Relaxed structures: amorphous Fe66Co23P11

A learned potential made each cell by melting and quenching, and DFT then relaxed it at 0 K.

A cell of the glass, with its volume free (23 Co, 66 Fe and 11 P atoms), relaxed in r2SCAN:
100
Lattice="10.546 0 0 0 10.546 0 0 0 10.546" pbc="T T T"
Co 1.296 5.062 0.019
Fe 2.2 10.193 0.007
Fe 9.003 8.792 0.123
Fe 7.655 6.373 0.155
Fe 0.195 2.954 0.271
Fe 4.772 3.228 0.377
Fe 10.334 0.315 0.471
P 5.506 9.527 0.684
Fe 9.972 6.662 0.887
Fe 7.644 0.088 1.034
P 1.708 1.559 1.214
Co 0.759 8.593 1.249
Fe 4.142 0.797 1.311
Fe 2.472 3.634 1.425
Co 8.629 4.06 1.375
Fe 3.9 5.638 1.356
Fe 3.418 8.646 1.548
Fe 6.749 2.294 1.617
Co 6.305 4.773 1.615
Fe 5.747 7.165 1.768
Fe 1.746 6.459 2.123
Co 7.838 8.236 2.104
Fe 9.389 1.901 2.24
Fe 0.127 4.717 2.292
Fe 9.607 9.702 2.515
Co 4.649 3.481 2.664
Fe 1.489 10.462 2.684
Fe 8.055 5.929 2.82
Fe 5.814 9.47 2.905
Co 10.001 7.269 3.232
Fe 2.962 1.885 3.251
Fe 5.403 1.33 3.392
P 1.772 8.318 3.402
Co 2.726 4.761 3.549
Co 3.835 7.254 3.471
Fe 7.713 0.626 3.603
Fe 0.746 2.751 3.689
Fe 7.115 3.491 3.728
Fe 5.425 5.426 3.823
Fe 3.653 9.835 3.888
Fe 6.741 7.562 4.224
Fe 10.153 0.512 4.457
P 8.955 2.363 4.533
Fe 9.703 4.61 4.528
Co 8.357 9.163 4.593
Fe 0.999 6.269 4.833
Fe 0.21 8.833 4.945
Fe 1.843 0.704 5.03
Fe 4.087 3.331 5.051
P 7.48 5.362 5.104
P 4.139 1.129 5.245
Fe 6.015 10.012 5.319
P 4.725 8.057 5.389
Fe 6.4 1.896 5.598
Fe 3.634 5.742 5.557
Fe 1.578 4.044 5.704
Co 8.956 6.951 5.652
Fe 2.46 8.084 5.75
Fe 8.377 0.655 6.333
Fe 10.487 2.319 6.298
Fe 8.203 3.518 6.275
Co 6.13 6.602 6.319
Fe 5.783 4.207 6.418
Fe 3.62 10.015 6.598
Co 7.351 8.617 6.883
P 9.401 9.036 6.858
Fe 2.196 1.941 6.995
Fe 10.053 5.151 7.042
Fe 0.71 10.283 6.953
Co 0.441 7.582 7.06
Fe 3.417 3.924 7.368
Fe 2.033 5.943 7.392
Fe 4.585 1.667 7.545
Co 5.028 8.463 7.606
Co 6.234 0.033 7.672
Fe 4.415 6.093 7.95
Fe 7.081 2.234 8.015
Fe 7.497 4.988 8.063
Fe 9.346 2.918 8.335
Fe 2.647 8.386 8.288
P 2.474 0.195 8.399
Fe 1.101 3.782 8.421
P 6.561 7.055 8.521
Fe 8.877 7.349 8.613
Co 5.274 3.603 8.691
Fe 8.768 10.54 8.793
Co 0.489 1.253 8.897
P 0.414 6.49 9.014
Fe 0.437 8.956 9.257
Co 4.382 10.17 9.371
Fe 6.869 9.091 9.513
Fe 2.874 2.251 9.635
Co 3.319 4.794 9.628
Fe 9.443 4.843 9.765
Co 6.059 1.248 9.951
Fe 4.639 7.702 9.984
Fe 7.166 3.715 10.105
Co 5.569 5.556 10.064
Co 8.643 1.911 10.323
Fe 2.211 7.263 10.341

A cell of the glass, with its volume free (23 Co, 66 Fe and 11 P atoms), relaxed in r2SCAN:
100
Lattice="10.5426 0 0 0 10.5426 0 0 0 10.5426" pbc="T T T"
Co 0.58 9.893 0.012
P 8.442 8.624 0.113
Fe 5.728 2.872 0.304
Fe 6.209 7.565 0.306
Co 6.439 0.044 0.434
Fe 0.659 2.011 0.516
P 3.16 2.471 0.514
Fe 2.037 5.943 0.627
Fe 9.073 0.203 0.992
Co 2.554 0.309 1.032
Fe 4.42 9.236 0.97
Co 1.92 8.308 1.177
Fe 7.741 3.716 1.345
Fe 8.321 6.567 1.383
Fe 5.974 5.3 1.535
Co 1.025 4.116 1.806
Fe 4.211 6.924 1.79
Fe 9.952 8.59 1.755
Fe 3.61 4.216 1.941
Fe 4.525 1.388 2.135
Fe 9.594 2.316 2.208
P 9.451 4.696 2.237
Fe 7.423 9.11 2.16
Fe 7.166 1.257 2.286
Fe 0.729 0.11 2.379
Fe 0.268 6.461 2.394
Fe 1.937 2.237 2.817
Fe 5.874 3.3 2.903
Co 6.324 7.28 2.915
Fe 3.037 9.262 3.072
Co 5.415 9.892 3.141
Fe 2.471 6.914 3.34
Fe 7.527 5.084 3.52
Fe 9.198 10.272 3.539
P 0.653 8.595 3.629
Fe 8.823 7.605 3.803
Fe 4.624 5.444 3.905
Fe 2.027 4.708 3.984
Co 3.31 0.749 4.106
Co 7.934 2.664 4.079
Fe 3.944 2.956 4.241
Co 10.174 4.198 4.191
P 10.135 1.916 4.395
Fe 5.955 1.26 4.57
Fe 4.647 7.836 4.616
Fe 7.151 9.26 4.743
Fe 1.104 0.182 4.793
Fe 0.432 6.655 5.008
Co 6.878 6.651 5.101
Fe 1.5 2.77 5.221
Fe 6.005 4.045 5.325
Co 2.219 8.544 5.287
P 8.96 5.506 5.448
Fe 8.653 0.718 5.625
Co 4.492 9.91 5.624
Fe 2.804 6.317 5.734
Fe 10.197 9.081 5.744
Fe 3.559 4.073 6.299
Fe 9.289 3.328 6.372
Co 4.99 6.029 6.405
Co 2.905 1.434 6.455
Fe 0.92 4.838 6.542
Co 7.142 2.532 6.582
Co 8.805 7.372 6.574
P 4.975 2.176 6.747
Fe 6.421 0.169 6.818
Fe 0.327 1.261 6.926
Fe 6.217 8.2 6.923
P 8.301 9.447 7.012
Co 1.885 9.872 7.102
Fe 7.238 5.439 7.154
Fe 3.708 8.058 7.308
Fe 1.105 7.404 7.429
P 1.893 3.074 7.611
Fe 4.173 0.085 7.861
Fe 8.571 1.242 7.922
Fe 9.478 5.492 7.977
Co 5.548 4.096 8.078
Fe 3.114 5.562 8.214
Fe 10.38 9.397 8.309
Fe 5.49 6.581 8.627
Co 3.833 2.69 8.713
Fe 10.381 3.169 8.675
Fe 7.893 3.577 8.678
Fe 6.205 1.532 8.828
Fe 7.941 7.455 8.798
Fe 1.921 1.144 9.009
P 0.898 5.668 9.076
Co 7.576 9.922 9.06
Co 5.316 9.078 9.156
P 10.158 0.935 9.38
Fe 2.574 9.408 9.382
Fe 1.931 3.851 9.893
Co 7.108 5.381 9.886
Fe 3.61 7.399 9.933
Fe 4.321 0.726 10.127
Fe 0.006 7.449 10.189
Fe 8.3 2.007 10.342
Fe 4.441 5.073 10.262
Fe 9.701 4.726 10.474

A cell of the glass, with its volume free (23 Co, 66 Fe and 11 P atoms), relaxed in r2SCAN:
100
Lattice="10.5611 0 0 0 10.5611 0 0 0 10.5611" pbc="T T T"
Fe 2.692 1.312 0.145
P 0.945 5.898 0.267
Fe 6.563 1.041 0.368
Fe 7.602 7.326 0.376
Co 3.399 9.461 0.362
Fe 6.147 4.89 0.52
Co 10.231 7.598 0.935
P 5.61 9.526 0.885
P 9.501 3.167 1.009
Fe 9.075 5.414 1.048
Fe 4.822 7.226 1.017
Fe 0.44 1.443 1.156
Co 3.713 3.49 1.215
Fe 1.191 3.785 1.234
Fe 7.94 9.619 1.211
Fe 2.989 5.714 1.475
Fe 4.367 0.93 1.621
Co 10.133 9.866 1.693
Co 8.461 1.408 1.795
Co 6.138 2.76 1.888
Fe 1.989 7.978 1.966
P 6.978 6.229 2.207
Co 2.043 10.479 2.366
Fe 0.548 5.911 2.702
Fe 4.191 9.156 2.653
Co 6.462 8.335 2.751
Fe 6.318 0.276 2.927
Fe 7.753 4.184 2.948
Fe 5.181 4.829 2.93
Fe 8.948 7.697 2.899
Fe 1.878 2.253 3.096
Fe 10.216 3.538 3.094
P 4.103 2.645 3.161
Fe 10.322 0.982 3.47
Fe 2.655 4.575 3.631
Co 8.43 10.029 3.564
Fe 0.419 9.173 3.732
Fe 3.95 6.803 3.953
Fe 8.088 1.859 4.055
Fe 4.178 0.612 4.244
Fe 6.522 6.494 4.435
Co 2.789 9.009 4.413
Fe 5.846 2.533 4.5
Co 9.155 5.857 4.555
Fe 1.503 6.962 4.625
Fe 1.703 0.507 4.814
Fe 5.25 8.803 4.907
P 8.956 3.741 5.009
Fe 0.711 4.513 5.112
Co 7.8 8.374 5.08
P 9.932 7.835 5.212
P 4.593 4.54 5.273
Fe 6.637 0.227 5.494
Co 10.515 2.282 5.513
Fe 2.889 2.666 5.606
Fe 6.892 4.408 5.552
Fe 9.526 0.025 5.715
Co 2.699 5.473 6.141
Fe 1.087 9.119 6.293
Fe 7.77 2.228 6.402
Fe 5.23 6.422 6.47
Co 3.085 7.922 6.471
Fe 3.605 10.472 6.519
Fe 5.155 2.149 6.825
Fe 7.902 6.304 6.827
Fe 0.322 6.387 6.781
Co 1.275 1.053 6.974
Fe 6.491 8.397 7.003
Fe 9.318 4.359 7.235
Co 9.349 8.339 7.252
Fe 1.267 3.504 7.43
P 5.728 10.462 7.579
Fe 3.9 4.141 7.728
Co 8.116 10.335 7.672
Fe 9.555 1.966 7.884
Fe 6.488 4.105 8.042
P 3.654 6.524 8.129
Fe 3.146 1.869 8.199
Fe 10.446 10.233 8.226
Fe 4.449 8.655 8.527
Fe 6.925 1.606 8.581
Fe 1.668 5.593 8.597
Co 0.965 8.119 8.551
Fe 2.385 10.079 8.598
P 7.873 7.643 8.722
Fe 5.854 6.601 8.967
Fe 9.89 6.519 9.16
Fe 0.862 1.661 9.312
Co 7.916 5.349 9.331
Co 4.635 0.443 9.459
Fe 10.338 4.02 9.514
Fe 6.764 9.486 9.506
Fe 2.396 3.603 9.749
Co 9.322 8.965 9.802
Fe 4.982 2.833 9.861
Co 4.162 5.215 9.889
Fe 9.042 0.777 10.06
Fe 2.673 7.452 10.053
Fe 7.726 3.158 10.199
Fe 1.041 9.749 10.515

A cell of the glass, with its volume free (23 Co, 66 Fe and 11 P atoms), relaxed in r2SCAN:
100
Lattice="10.5688 0 0 0 10.5688 0 0 0 10.5688" pbc="T T T"
Fe 2.554 0.088 0.047
Fe 4.051 4.407 0.125
Fe 4.907 2.188 0.168
Fe 5.997 10.228 0.204
Fe 10.216 9.831 0.292
Fe 0.321 7.516 0.384
Fe 8.065 6.469 0.465
Co 0.724 1.223 1.075
Fe 8.467 4.212 1.3
Fe 2.242 5.927 1.254
Fe 6.814 1.68 1.507
Fe 2.679 2.61 1.492
Fe 5.2 6.322 1.524
Fe 4.217 8.673 1.468
P 4.26 0.546 1.6
Fe 6.096 4.104 1.613
Co 0.499 3.777 1.691
Co 6.847 8.203 1.815
Co 8.07 10.206 1.787
Fe 1.54 9.147 1.863
Fe 10.032 5.849 2.121
Fe 9.151 2.108 2.182
Fe 9.424 8.19 2.22
Fe 3.955 4.367 2.786
Fe 10.193 0.04 2.914
Fe 2.41 0.506 2.969
P 1.033 7.198 2.96
Fe 4.914 2.077 3.081
Fe 7.624 6.078 3.069
Fe 5.66 10.109 3.105
Fe 3.431 6.693 3.252
Fe 0.657 2.278 3.396
Fe 7.211 3.159 3.571
Co 5.619 7.752 3.645
Co 1.452 4.935 3.677
Fe 7.783 0.681 3.826
Fe 9.532 4.158 3.788
Fe 7.937 8.747 4.026
Fe 3.347 9.017 3.972
Fe 2.852 2.717 4.219
Co 5.524 5.452 4.164
Fe 0.425 8.911 4.415
Fe 9.748 6.608 4.594
P 6.052 1.203 4.95
Fe 1.879 7.035 5.088
P 9.451 10.388 5.072
Fe 3.765 0.592 5.157
Co 1.273 0.727 5.155
Fe 9.156 2.195 5.199
Fe 5.093 3.22 5.3
Fe 7.599 4.748 5.265
Fe 3.286 4.995 5.33
Fe 0.917 3.43 5.496
Co 6.045 9.436 5.518
Fe 4.301 7.302 5.585
Fe 6.91 7.109 5.744
Fe 2.195 9.219 6.164
Fe 8.646 8.714 6.512
Fe 7.744 0.497 6.56
Fe 3.069 2.804 6.741
Co 5.161 5.05 6.738
Co 1.379 5.359 6.654
Fe 9.491 4.137 6.755
Co 0.44 7.76 6.81
Co 9.055 6.408 6.856
Fe 5.244 1.058 7.006
Fe 7.098 2.946 7.011
P 4.317 9.287 6.96
Fe 10.54 10.264 7.034
P 0.94 1.838 7.185
P 7.189 5.328 7.456
Fe 2.792 7.272 7.599
Fe 2.704 0.413 7.699
Fe 5.265 7.143 7.893
Fe 9.109 2.021 8.131
Fe 6.445 9.465 8.155
Fe 3.337 4.858 8.257
P 0.113 5.945 8.304
Fe 0.743 3.721 8.383
Co 5.09 3.143 8.465
Fe 7.612 7.335 8.566
Co 8.835 10.105 8.611
Fe 1.262 9.216 8.816
Co 6.779 1.146 8.927
Co 9.84 7.941 8.88
Fe 8.703 4.807 9.034
P 4.496 0.708 9.096
Co 0.502 0.939 9.23
Co 3.966 9.08 9.161
Fe 2.671 2.353 9.335
Fe 6.044 5.228 9.581
Fe 7.35 3.122 9.988
Co 3.907 6.624 9.963
Fe 5.902 7.813 10.208
Fe 10.007 2.886 10.334
P 1.799 4.14 10.417
Co 10.464 5.298 10.416
Co 8.043 8.841 10.435
Co 8.622 0.973 10.485
P 2.462 8.174 10.495
